Relaxed structures: Cd0.25Zn0.75O/ZnO on Cd0.1875Zn0.8125O(0001)

Each layer is strained to the substrate's lattice, and an alloy is one quasirandom cell.

Bulk Cd0.25Zn0.75O, strained in its (0001) plane (4 Cd, 16 O and 12 Zn atoms), relaxed in r2SCAN+rVV10:
32
Lattice="6.594 0 0 -3.297 5.7106 0 0 0 10.7946" pbc="T T T"
O 1.765 0.891 0.585
O -0.022 3.943 0.58
O 4.823 0.908 0.658
O 3.296 3.787 0.739
Cd 0.017 1.917 1.335
Zn -1.653 4.776 1.285
Zn 1.634 4.76 1.274
Zn 3.275 1.885 1.355
O -1.731 4.847 3.239
O 1.732 4.822 3.252
O 3.277 1.884 3.363
O 0.022 1.817 3.487
Zn 3.31 3.822 3.874
Zn 4.943 0.947 3.972
Zn 1.65 0.925 4.057
Cd -0.015 3.871 4.148
O 3.456 3.883 5.832
O 5.067 1 5.928
O 1.551 0.869 6.047
O -0.087 3.739 6.326
Cd 3.309 1.931 6.746
Zn 0.004 1.846 6.791
Zn -1.682 4.76 6.794
Cd 1.753 4.759 6.834
O -0.019 1.872 8.808
O -1.703 4.749 8.783
O 3.291 1.921 8.928
O 1.658 4.747 9.005
Zn 1.643 0.933 9.43
Zn -0.046 3.8 9.403
Zn 4.926 0.957 9.501
Zn 3.308 3.8 9.559

A superlattice of the two layers (6 Cd, 48 O and 42 Zn atoms), relaxed in r2SCAN:
96
Lattice="6.594 0 0 -3.297 5.7106 0 0 0 31.4599" pbc="T T T"
O 1.793 0.912 0.638
O 4.825 0.913 0.663
O 3.302 3.802 0.742
O 0.012 3.969 0.667
Cd 0.02 1.917 1.326
Zn -1.65 4.789 1.288
Zn 1.666 4.786 1.317
Zn 3.299 1.909 1.376
O 1.752 4.834 3.297
O -1.732 4.857 3.257
O 3.291 1.898 3.394
O 0.027 1.823 3.494
Zn 3.324 3.829 3.9
Zn 4.954 0.961 3.986
Zn 1.655 0.937 4.053
Cd -0.013 3.877 4.134
O 3.464 3.879 5.864
O 5.072 1.002 5.95
O 1.551 0.867 6.057
O -0.08 3.74 6.325
Cd 3.306 1.922 6.747
Zn 0.01 1.853 6.787
Zn -1.667 4.761 6.795
Cd 1.753 4.758 6.835
O -0.017 1.874 8.822
O -1.698 4.743 8.797
O 3.286 1.91 8.939
O 1.651 4.743 9.017
Zn 1.639 0.924 9.43
Zn -0.047 3.796 9.417
Zn 4.93 0.956 9.488
Zn 3.305 3.793 9.541
O 1.753 0.881 11.394
O 4.815 0.903 11.446
O -0.032 3.928 11.408
O 3.288 3.781 11.521
Zn 1.638 4.758 12.042
Cd 0.002 1.894 12.144
Zn 3.271 1.887 12.123
Zn -1.676 4.763 12.077
O -1.785 4.841 14.05
O 1.751 4.833 14.029
O 3.273 1.898 14.141
O -0.018 1.789 14.318
Zn 3.278 3.81 14.725
Zn 1.657 0.937 14.811
Zn 4.896 0.931 14.787
Cd -0.014 3.879 14.828
O 3.288 3.797 16.733
O 1.651 0.928 16.8
O 4.919 0.923 16.784
O -0.01 3.797 17.01
Zn -0.017 1.854 17.393
Zn 3.29 1.901 17.377
Zn -1.693 4.752 17.426
Zn 1.675 4.751 17.422
O -0.004 1.88 19.38
O 3.296 1.903 19.361
O -1.668 4.757 19.4
O 1.664 4.758 19.397
Zn -0.001 3.797 19.922
Zn 1.65 0.952 19.963
Zn 4.94 0.95 19.967
Zn 3.295 3.793 19.985
O 1.65 0.951 21.94
O 4.943 0.951 21.943
O 0 3.803 21.915
O 3.297 3.801 21.957
Zn 0 1.907 22.509
Zn 3.296 1.897 22.523
Zn -1.64 4.756 22.509
Zn 1.64 4.755 22.51
O 0.002 1.906 24.489
O 3.298 1.899 24.499
O -1.642 4.76 24.488
O 1.644 4.759 24.488
Zn 3.298 3.81 25.047
Zn 1.645 0.951 25.069
Zn 4.951 0.951 25.065
Zn 0.001 3.806 25.077
O 1.646 0.954 27.049
O 4.955 0.954 27.045
O 3.3 3.815 27.021
O 0.003 3.808 27.055
Zn 0.002 1.906 27.64
Zn 3.302 1.915 27.589
Zn -1.653 4.757 27.618
Zn 1.659 4.759 27.617
O 0.007 1.92 29.631
O 3.308 1.933 29.562
O -1.657 4.761 29.592
O 1.673 4.767 29.591
Zn 1.683 0.96 30.141
Zn 4.928 0.96 30.159
Zn 0.011 3.847 30.16
Zn 3.302 3.808 30.207

A superlattice of the two layers (7 Cd, 48 O and 41 Zn atoms), relaxed in r2SCAN:
96
Lattice="6.594 0 0 -3.297 5.7106 0 0 0 31.4599" pbc="T T T"
O 0.026 1.803 0.641
O -1.723 4.846 0.634
O 1.744 4.821 0.673
O 3.29 1.898 0.751
Zn 3.325 3.826 1.243
Zn 1.633 0.952 1.342
Zn 4.974 0.971 1.272
Cd -0.013 3.808 1.439
O 5.112 1.049 3.228
O 3.474 3.895 3.196
O 1.547 0.901 3.342
O -0.067 3.767 3.631
Cd 3.324 1.923 4.026
Zn 0.028 1.884 4.11
Zn -1.654 4.796 4.084
Cd 1.762 4.803 4.11
O -0.011 1.891 6.124
O -1.688 4.768 6.08
O 3.302 1.93 6.217
O 1.67 4.763 6.292
Zn 1.655 0.948 6.704
Zn -0.031 3.821 6.675
Zn 4.932 0.967 6.781
Zn 3.319 3.812 6.822
O 1.775 0.899 8.658
O 4.829 0.915 8.735
O -0.016 3.955 8.654
O 3.301 3.793 8.803
Zn -1.653 4.782 9.326
Zn 1.643 4.766 9.319
Cd 0.026 1.926 9.376
Zn 3.284 1.896 9.406
O -1.74 4.846 11.287
O 1.738 4.82 11.306
O 3.279 1.888 11.419
O 0.021 1.814 11.536
Zn 3.31 3.819 11.917
Zn 4.942 0.947 11.998
Zn 1.653 0.925 12.079
Cd -0.019 3.872 12.161
O 3.455 3.867 13.885
O 5.053 0.993 13.96
O 1.554 0.858 14.073
O -0.089 3.734 14.345
Zn 0.003 1.839 14.773
Cd 3.302 1.914 14.782
Zn -1.675 4.755 14.811
Cd 1.744 4.752 14.845
O -0.024 1.855 16.788
O -1.696 4.74 16.807
O 3.279 1.887 16.979
O 1.633 4.74 17.027
Zn 1.608 0.919 17.447
Zn -0.052 3.761 17.402
Zn 4.946 0.95 17.502
Zn 3.298 3.794 17.517
O 1.625 0.934 19.422
O -0.031 3.784 19.394
O 4.94 0.947 19.468
O 3.294 3.798 19.479
Zn -0.005 1.9 20.018
Zn 3.275 1.884 20.002
Zn 1.616 4.738 19.985
Zn -1.648 4.75 20.02
O 0.001 1.903 21.987
O 3.289 1.895 21.979
O -1.646 4.757 21.989
O 1.636 4.75 21.965
Zn 4.942 0.943 22.533
Zn 3.29 3.805 22.531
Zn 1.646 0.948 22.562
Zn -0.001 3.804 22.565
O 1.645 0.949 24.532
O 4.946 0.948 24.51
O 0 3.806 24.535
O 3.295 3.808 24.509
Zn -0.005 1.9 25.094
Zn 3.3 1.904 25.076
Zn -1.654 4.754 25.094
Zn 1.651 4.759 25.093
O 3.301 1.905 27.046
O -0.003 1.903 27.067
O -1.65 4.756 27.068
O 1.651 4.759 27.067
Zn 1.655 0.956 27.616
Zn 4.939 0.954 27.632
Zn 0.001 3.807 27.633
Zn 3.296 3.799 27.634
O 1.665 0.965 29.581
O 4.934 0.961 29.604
O 0.005 3.812 29.611
O 3.298 3.794 29.608
Zn 0.009 1.896 30.15
Zn -1.65 4.775 30.143
Zn 3.292 1.899 30.211
Zn 1.656 4.766 30.166
